Relaxed surfaces of Ni3ZnB2 (C2/m)

Miller indices refer to the conventional cell with roughly a = 9.5 Å, b = 2.9 Å, c = 8.4 Å, beta = 101.1°. A slab's termination, or an adsorbate's site, needn't be the most stable one. Unless it was free, the lattice is the bulk crystal's, which may come from another functional.

A (001) slab with O added as an adsorbate (B24Ni36OZn12), relaxed in r2SCAN with the first 36 atoms held:
73
Lattice="-4.2807 4.7128 0 -4.2807 -4.7128 0 0 0 29.964" pbc="T T F"
Zn -5.708 -1.818 5.875
Zn -2.854 -1.818 5.875
Zn -4.281 2.894 5.875
Ni -4.281 -3.351 7.29
Ni -5.708 1.361 7.29
Ni -2.854 1.361 7.29
Ni -7.134 -0.817 7.555
Ni -4.281 -0.817 7.555
Ni -1.427 -0.817 7.555
B -5.708 -2.12 8.168
B -2.854 -2.12 8.168
B -4.281 2.593 8.168
B -7.134 0.845 8.698
B -4.281 0.845 8.698
B -1.427 0.845 8.698
Ni -5.708 -0.495 9.609
Ni -2.854 -0.495 9.609
Ni -4.281 4.217 9.609
Ni -4.281 -2.606 9.672
Ni -5.708 2.107 9.672
Ni -2.854 2.107 9.672
B -7.134 0.767 10.557
B -4.281 0.767 10.557
B -1.427 0.767 10.557
B -7.134 -0.963 11.159
B -4.281 -0.963 11.159
B -1.427 -0.963 11.159
Ni -5.708 -2.254 11.701
Ni -2.854 -2.254 11.701
Ni -4.281 2.459 11.701
Ni -4.281 -4.418 12.007
Ni -5.708 0.295 12.007
Ni -2.854 0.295 12.007
Zn -7.134 -1.262 13.529
Zn -4.281 -1.262 13.529
Zn -1.427 -1.262 13.529
Zn -7.134 1.258 13.931
Zn -4.283 1.265 13.937
Zn -1.425 1.265 13.937
Ni -5.7 -0.295 15.455
Ni -2.854 -0.287 15.459
Ni -4.288 4.418 15.455
Ni -4.263 -2.456 15.763
Ni -5.725 2.257 15.763
Ni -2.854 2.254 15.764
B -7.134 0.957 16.314
B -4.281 0.968 16.303
B -1.426 0.968 16.303
B -7.134 -0.766 16.899
B -4.269 -0.77 16.914
B -1.439 -0.77 16.914
Ni -4.301 -4.223 17.846
Ni -5.691 -2.11 17.78
Ni -2.854 -2.115 17.829
Ni -5.688 0.489 17.846
Ni -4.297 2.603 17.78
Ni -2.854 0.503 17.876
B -7.134 -0.838 18.731
B -4.253 -0.843 18.792
B -1.454 -0.843 18.792
B -4.288 -2.586 19.331
B -5.701 2.127 19.331
B -2.854 2.119 19.267
Ni -7.134 0.824 19.853
Ni -4.296 0.837 19.919
Ni -1.412 0.837 19.919
Ni -5.743 -1.331 20.135
Ni -4.245 3.381 20.135
Ni -2.854 -1.394 20.244
Zn -2.854 1.828 21.583
Zn -4.439 -2.959 21.714
Zn -5.549 1.754 21.714
O -2.854 -2.104 22.205

A (001) slab with O added as an adsorbate (B24Ni36OZn12), relaxed in r2SCAN with the first 36 atoms held:
73
Lattice="-4.2807 4.7128 0 -4.2807 -4.7128 0 0 0 29.964" pbc="T T F"
Zn -5.708 -1.818 5.875
Zn -2.854 -1.818 5.875
Zn -4.281 2.894 5.875
Ni -4.281 -3.351 7.29
Ni -5.708 1.361 7.29
Ni -2.854 1.361 7.29
Ni -7.134 -0.817 7.555
Ni -4.281 -0.817 7.555
Ni -1.427 -0.817 7.555
B -5.708 -2.12 8.168
B -2.854 -2.12 8.168
B -4.281 2.593 8.168
B -7.134 0.845 8.698
B -4.281 0.845 8.698
B -1.427 0.845 8.698
Ni -5.708 -0.495 9.609
Ni -2.854 -0.495 9.609
Ni -4.281 4.217 9.609
Ni -4.281 -2.606 9.672
Ni -5.708 2.107 9.672
Ni -2.854 2.107 9.672
B -7.134 0.767 10.557
B -4.281 0.767 10.557
B -1.427 0.767 10.557
B -7.134 -0.963 11.159
B -4.281 -0.963 11.159
B -1.427 -0.963 11.159
Ni -5.708 -2.254 11.701
Ni -2.854 -2.254 11.701
Ni -4.281 2.459 11.701
Ni -4.281 -4.418 12.007
Ni -5.708 0.295 12.007
Ni -2.854 0.295 12.007
Zn -7.134 -1.262 13.529
Zn -4.281 -1.262 13.529
Zn -1.427 -1.262 13.529
Zn -7.134 1.262 13.932
Zn -4.279 1.26 13.935
Zn -1.429 1.26 13.935
Ni -5.714 -0.291 15.469
Ni -2.854 -0.295 15.454
Ni -4.274 4.422 15.469
Ni -4.281 -2.459 15.754
Ni -5.708 2.254 15.754
Ni -2.854 2.251 15.767
B -7.134 0.964 16.309
B -4.287 0.963 16.31
B -1.42 0.963 16.31
B -7.134 -0.781 16.911
B -4.284 -0.77 16.906
B -1.424 -0.77 16.906
Ni -5.694 -2.121 17.788
Ni -2.854 -2.118 17.771
Ni -2.854 0.502 17.841
Ni -4.294 2.592 17.788
Ni -4.248 -4.229 17.893
Ni -5.74 0.484 17.893
B -7.134 -0.837 18.79
B -4.276 -0.847 18.758
B -1.431 -0.847 18.758
B -4.263 -2.607 19.326
B -5.725 2.106 19.326
B -2.854 2.126 19.273
Ni -4.269 0.826 19.893
Ni -1.439 0.826 19.893
Ni -7.134 0.824 20.036
Ni -5.687 -1.372 20.15
Ni -2.854 -1.308 20.11
Ni -4.301 3.341 20.15
Zn -2.854 1.856 21.599
Zn -4.539 -2.798 21.763
Zn -5.449 1.915 21.763
O -7.134 1.211 22.066

A (001) slab with CO added as an adsorbate (B24CNi36OZn12), relaxed in r2SCAN with the first 36 atoms held:
74
Lattice="-4.2807 4.7128 0 -4.2807 -4.7128 0 0 0 29.964" pbc="T T F"
Zn -5.708 -1.818 5.875
Zn -2.854 -1.818 5.875
Zn -4.281 2.894 5.875
Ni -4.281 -3.351 7.29
Ni -5.708 1.361 7.29
Ni -2.854 1.361 7.29
Ni -7.134 -0.817 7.555
Ni -4.281 -0.817 7.555
Ni -1.427 -0.817 7.555
B -5.708 -2.12 8.168
B -2.854 -2.12 8.168
B -4.281 2.593 8.168
B -7.134 0.845 8.698
B -4.281 0.845 8.698
B -1.427 0.845 8.698
Ni -5.708 -0.495 9.609
Ni -2.854 -0.495 9.609
Ni -4.281 4.217 9.609
Ni -4.281 -2.606 9.672
Ni -5.708 2.107 9.672
Ni -2.854 2.107 9.672
B -7.134 0.767 10.557
B -4.281 0.767 10.557
B -1.427 0.767 10.557
B -7.134 -0.963 11.159
B -4.281 -0.963 11.159
B -1.427 -0.963 11.159
Ni -5.708 -2.254 11.701
Ni -2.854 -2.254 11.701
Ni -4.281 2.459 11.701
Ni -4.281 -4.418 12.007
Ni -5.708 0.295 12.007
Ni -2.854 0.295 12.007
Zn -7.134 -1.262 13.529
Zn -4.281 -1.262 13.529
Zn -1.427 -1.262 13.529
Zn -7.135 1.26 13.934
Zn -4.282 1.264 13.934
Zn -1.421 1.264 13.935
Ni -5.697 -0.294 15.462
Ni -2.857 -0.289 15.451
Ni -4.283 4.418 15.455
Ni -4.262 -2.458 15.777
Ni -5.727 2.256 15.764
Ni -2.845 2.256 15.754
B -7.128 0.959 16.31
B -4.281 0.971 16.298
B -1.426 0.968 16.301
B -7.13 -0.766 16.897
B -4.271 -0.765 16.915
B -1.435 -0.766 16.905
Ni -4.278 -4.215 17.837
Ni -5.706 -2.105 17.795
Ni -2.86 0.498 17.843
Ni -4.281 2.611 17.753
Ni -2.839 -2.111 17.862
Ni -5.696 0.492 17.867
B -1.421 -0.856 18.745
B -7.136 -0.844 18.74
B -4.268 -0.851 18.766
B -4.287 -2.59 19.297
B -2.867 2.121 19.268
B -5.677 2.116 19.359
Ni -7.148 0.831 19.892
Ni -4.261 0.827 19.925
Ni -1.436 0.819 19.874
Ni -4.263 3.357 20.13
Ni -5.71 -1.356 20.189
Ni -2.826 -1.352 20.321
Zn -4.333 -2.969 21.578
Zn -2.856 1.918 21.591
Zn -5.718 0.535 21.764
C -2.43 -1.081 22.021
O -2.16 -0.918 23.135

A (001) slab with CO added as an adsorbate (B24CNi36OZn12), relaxed in r2SCAN with the first 36 atoms held:
74
Lattice="-4.2807 4.7128 0 -4.2807 -4.7128 0 0 0 29.964" pbc="T T F"
Zn -5.708 -1.818 5.875
Zn -2.854 -1.818 5.875
Zn -4.281 2.894 5.875
Ni -4.281 -3.351 7.29
Ni -5.708 1.361 7.29
Ni -2.854 1.361 7.29
Ni -7.134 -0.817 7.555
Ni -4.281 -0.817 7.555
Ni -1.427 -0.817 7.555
B -5.708 -2.12 8.168
B -2.854 -2.12 8.168
B -4.281 2.593 8.168
B -7.134 0.845 8.698
B -4.281 0.845 8.698
B -1.427 0.845 8.698
Ni -5.708 -0.495 9.609
Ni -2.854 -0.495 9.609
Ni -4.281 4.217 9.609
Ni -4.281 -2.606 9.672
Ni -5.708 2.107 9.672
Ni -2.854 2.107 9.672
B -7.134 0.767 10.557
B -4.281 0.767 10.557
B -1.427 0.767 10.557
B -7.134 -0.963 11.159
B -4.281 -0.963 11.159
B -1.427 -0.963 11.159
Ni -5.708 -2.254 11.701
Ni -2.854 -2.254 11.701
Ni -4.281 2.459 11.701
Ni -4.281 -4.418 12.007
Ni -5.708 0.295 12.007
Ni -2.854 0.295 12.007
Zn -7.134 -1.262 13.529
Zn -4.281 -1.262 13.529
Zn -1.427 -1.262 13.529
Zn -7.134 1.265 13.933
Zn -4.281 1.261 13.933
Zn -1.426 1.261 13.933
Ni -5.7 -0.286 15.453
Ni -2.853 -0.291 15.465
Ni -4.288 4.427 15.453
Ni -4.28 -2.453 15.765
Ni -5.707 2.26 15.765
Ni -2.853 2.252 15.756
B -7.134 0.98 16.302
B -4.279 0.961 16.309
B -1.428 0.961 16.309
B -7.134 -0.771 16.852
B -4.281 -0.763 16.921
B -1.426 -0.763 16.921
Ni -5.698 -2.118 17.791
Ni -2.853 -2.103 17.823
Ni -4.289 2.594 17.791
Ni -4.258 -4.217 17.857
Ni -5.729 0.496 17.857
Ni -2.853 0.481 17.877
B -7.134 -0.869 18.64
B -4.293 -0.861 18.781
B -1.413 -0.861 18.781
B -4.29 -2.579 19.32
B -5.696 2.133 19.32
B -2.853 2.05 19.28
Ni -4.308 0.815 19.915
Ni -1.398 0.815 19.914
Ni -7.134 0.773 19.981
Ni -5.845 -1.35 20.174
Ni -4.142 3.363 20.174
Ni -2.853 -1.364 20.255
C -7.132 -0.519 21.463
Zn -4.385 -2.743 21.608
Zn -5.602 1.97 21.609
Zn -2.853 0.637 21.787
O -7.13 -0.474 22.653
